Relaxed surfaces of GaN (Fm-3c)

Miller indices refer to the conventional cell with roughly a = 14.9 Å. A slab's termination, or an adsorbate's site, needn't be the most stable one. Unless it was free, the lattice is the bulk crystal's, which may come from another functional.

A (100) slab (48 Ga and 48 N atoms), relaxed in r2SCAN:
96
Lattice="10.4776 0 0 0 10.4776 0 0 0 26.7991" pbc="T T F"
N 9.501 0.977 6.988
N 4.262 4.262 6.988
N 6.216 6.216 6.988
N 0.977 9.501 6.988
Ga 0.895 0.895 7.218
Ga 6.134 4.344 7.218
Ga 4.344 6.134 7.218
Ga 9.583 9.583 7.218
N 1.947 1.947 8.271
Ga 8.571 1.906 8.269
Ga 3.332 3.332 8.269
N 7.186 3.291 8.271
Ga 7.145 7.145 8.269
N 3.291 7.186 8.271
N 8.53 8.53 8.271
Ga 1.906 8.571 8.269
Ga 2.945 0.939 9.707
N 7.544 0.905 9.699
N 4.334 2.305 9.699
Ga 6.178 2.293 9.707
Ga 0.939 2.945 9.707
N 9.573 2.934 9.699
N 2.305 4.334 9.699
Ga 8.184 4.3 9.707
N 8.172 6.143 9.699
Ga 2.293 6.178 9.707
N 0.905 7.544 9.699
Ga 9.538 7.532 9.707
Ga 4.3 8.184 9.707
N 6.143 8.172 9.699
Ga 7.532 9.538 9.707
N 2.934 9.573 9.699
N 1.933 1.933 11.129
Ga 8.558 1.919 11.102
Ga 3.32 3.32 11.102
N 7.172 3.306 11.129
N 3.306 7.172 11.129
Ga 7.158 7.158 11.102
N 8.545 8.545 11.129
Ga 1.919 8.558 11.102
Ga 0.999 0.999 12.42
N 9.468 1.009 12.42
N 4.229 4.229 12.42
Ga 6.238 4.24 12.42
Ga 4.24 6.238 12.42
N 6.248 6.248 12.42
N 1.009 9.468 12.42
Ga 9.478 9.478 12.42
N 1.009 1.009 14.379
Ga 9.478 0.999 14.379
Ga 4.24 4.24 14.379
N 6.248 4.229 14.379
N 4.229 6.248 14.379
Ga 6.238 6.238 14.379
Ga 0.999 9.478 14.379
N 9.468 9.468 14.379
Ga 1.919 1.919 15.697
N 8.545 1.933 15.67
N 3.306 3.306 15.67
Ga 7.158 3.32 15.697
Ga 3.32 7.158 15.697
N 7.172 7.172 15.67
N 1.933 8.545 15.67
Ga 8.558 8.558 15.697
N 2.934 0.905 17.101
Ga 7.532 0.939 17.092
Ga 4.3 2.293 17.092
N 6.143 2.305 17.101
N 0.905 2.934 17.101
Ga 9.538 2.945 17.092
Ga 2.293 4.3 17.092
N 8.172 4.334 17.101
N 2.305 6.143 17.101
Ga 8.184 6.178 17.092
Ga 0.939 7.532 17.092
N 9.573 7.544 17.101
N 4.334 8.172 17.101
Ga 6.178 8.184 17.092
Ga 2.945 9.538 17.092
N 7.544 9.573 17.101
Ga 1.906 1.906 18.53
N 8.53 1.947 18.528
N 3.291 3.291 18.528
Ga 7.145 3.332 18.53
Ga 3.332 7.145 18.53
N 7.186 7.186 18.528
N 1.947 8.53 18.528
Ga 8.571 8.571 18.53
Ga 9.583 0.895 19.581
Ga 4.344 4.344 19.581
Ga 6.134 6.134 19.581
Ga 0.895 9.583 19.581
N 0.977 0.977 19.811
N 6.216 4.262 19.811
N 4.262 6.216 19.811
N 9.501 9.501 19.811

A (111) slab (48 Ga and 48 N atoms), relaxed in r2SCAN:
96
Lattice="10.4776 0 0 -5.2388 9.0738 0 0 0 30.5513" pbc="T T F"
N -0.928 1.651 7.071
N 4.273 7.445 7.071
N -3.345 9.052 7.071
Ga 0.859 1.584 7.292
Ga -4.296 7.538 7.292
Ga 3.437 9.025 7.292
N 7.255 0.746 8.188
N 2.257 2.417 8.188
N 6.204 5.91 8.188
Ga 3.074 0.72 8.308
Ga 8.317 2.302 8.308
Ga 4.325 6.052 8.308
N 4.235 0.213 9.615
Ga 6.24 0.227 9.606
Ga 2.315 3.557 9.606
N 8.176 3.561 9.615
N 3.306 5.3 9.615
Ga 7.161 5.291 9.606
N 0.917 4.355 10.741
N -1.926 6.103 10.741
N 1.009 7.69 10.741
Ga -0.927 4.375 10.761
Ga 1.914 6.084 10.761
Ga -0.987 7.689 10.761
Ga 4.254 1.382 11.264
N 6.248 1.387 11.265
N 3.316 2.969 11.265
Ga 7.153 2.993 11.264
Ga 4.309 4.699 11.264
N 6.152 4.718 11.265
N -1.927 3.771 12.393
Ga 1.924 3.779 12.376
Ga -2.929 5.518 12.376
N 2.937 5.519 12.393
N -1.01 8.857 12.393
Ga 1.004 8.851 12.376
Ga -0.997 3.248 13.897
N 1.011 3.239 13.884
N -2.939 6.579 13.884
Ga 2.925 6.586 13.897
Ga -1.928 8.314 13.897
N 1.928 8.33 13.884
Ga 8.551 0.039 15.028
N 1.926 0.056 15.016
Ga 0.997 1.649 15.028
N 9.466 1.64 15.016
N 4.324 7.378 15.016
Ga 6.168 7.385 15.028
N -1.012 4.409 15.535
Ga 0.997 4.4 15.523
Ga -1.927 6.01 15.523
N 1.926 5.993 15.535
N -0.914 7.745 15.535
Ga 0.93 7.738 15.523
Ga -0.997 2.802 16.654
N 1.011 2.81 16.667
N -3.31 6.793 16.667
Ga 3.311 6.809 16.654
Ga -2.314 8.537 16.654
N 2.3 8.544 16.667
N 2.937 0.53 18.158
Ga 7.549 0.531 18.176
Ga 1.924 2.27 18.176
N 8.55 2.278 18.158
N 4.229 6.266 18.158
Ga 6.243 6.272 18.176
N 6.152 1.332 19.287
Ga 4.309 1.351 19.287
N 3.316 3.08 19.287
Ga 7.153 3.056 19.287
Ga 4.254 4.667 19.287
N 6.248 4.662 19.287
Ga -0.927 1.674 19.79
N 0.917 1.694 19.81
N -4.23 7.433 19.81
Ga 4.252 7.434 19.79
Ga -3.325 9.039 19.79
N 3.313 9.02 19.81
N 3.306 0.749 20.936
Ga 7.161 0.759 20.946
Ga 2.315 2.493 20.946
N 8.176 2.488 20.936
N 4.235 5.836 20.936
Ga 6.24 5.823 20.946
Ga -2.16 3.747 22.243
Ga 3.074 5.329 22.243
Ga -0.914 9.071 22.243
N 6.204 0.139 22.363
N 2.257 3.632 22.363
N 7.255 5.303 22.363
Ga 0.859 4.465 23.26
Ga -1.802 6.098 23.26
Ga 0.943 7.585 23.26
N -0.928 4.398 23.481
N 1.894 6.071 23.481
N -0.966 7.678 23.481
